Relaxed structures: BaGa2Se2Te2

In BaGa2Se2Te2, a fraction x of the Se atoms was replaced by S. Every composition used one cell of 14 atoms with 4 of these sites, and the atoms and the lattice relaxed.

Ba2Ga4Se3STe4 (Pm), relaxed in PBEsol (doubtful: two programs disagree under PBEsol):
{"group": "Pm", "cell": {"a": 6.487, "b": 11.408, "c": 6.686, "beta": 118.5}, "sites": [["Ba", "2c", 0.9888, 0.2459, 0.001], ["Ga", "1a", 0.249, 0, 0.5147], ["Ga", "1a", 0.7561, 0, 0.4718], ["Ga", "1b", 0.2717, 0.5, 0.5221], ["Ga", "1b", 0.727, 0.5, 0.4808], ["S", "1a", 0.8773, 0, 0.1993], ["Se", "1a", 0.1402, 0, 0.815], ["Se", "1b", 0.3215, 0.5, 0.1818], ["Se", "1b", 0.676, 0.5, 0.8216], ["Te", "2c", 0.0018, 0.3246, 0.5059], ["Te", "2c", 0.5, 0.1746, 0.4896]]}

BaGa2SeSTe2 (Ama2), relaxed in PBEsol (doubtful: two programs disagree under PBEsol):
{"group": "Ama2", "cell": {"a": 11.35, "b": 6.469, "c": 11.743}, "sites": [["Ba", "4a", 0, 0, 0.9992], ["Ga", "4b", 0.25, 0.0217, 0.2638], ["Ga", "4b", 0.25, 0.4916, 0.2415], ["S", "4b", 0.25, 0.2777, 0.4], ["Se", "4b", 0.25, 0.2356, 0.091], ["Te", "8c", 0.0749, 0.2557, 0.7522]]}

Ba2Ga4SeS3Te4 (Pm), relaxed in PBEsol (doubtful: two programs disagree under PBEsol):
{"group": "Pm", "cell": {"a": 6.447, "b": 11.281, "c": 6.663, "beta": 118.35}, "sites": [["Ba", "2c", 0.9886, 0.254, 0.9995], ["Ga", "1a", 0.2855, 0, 0.5294], ["Ga", "1a", 0.7313, 0, 0.4835], ["Ga", "1b", 0.2428, 0.5, 0.5229], ["Ga", "1b", 0.7542, 0.5, 0.4746], ["S", "1a", 0.6755, 0, 0.8029], ["S", "1b", 0.1214, 0.5, 0.7968], ["S", "1b", 0.8741, 0.5, 0.2001], ["Se", "1a", 0.3261, 0, 0.182], ["Te", "2c", 0.0094, 0.176, 0.5099], ["Te", "2c", 0.4966, 0.3247, 0.4944]]}

BaGa2S2Te2 (Cccm), relaxed in PBEsol (doubtful: two programs disagree under PBEsol):
{"group": "Cccm", "cell": {"a": 6.431, "b": 11.716, "c": 11.22}, "sites": [["Ba", "4a", 0, 0, 0.25], ["Ga", "8l", 0.0184, 0.2624, 0.5], ["S", "8l", 0.2262, 0.1003, 0.5], ["Te", "8k", 0.25, 0.25, 0.1759]]}
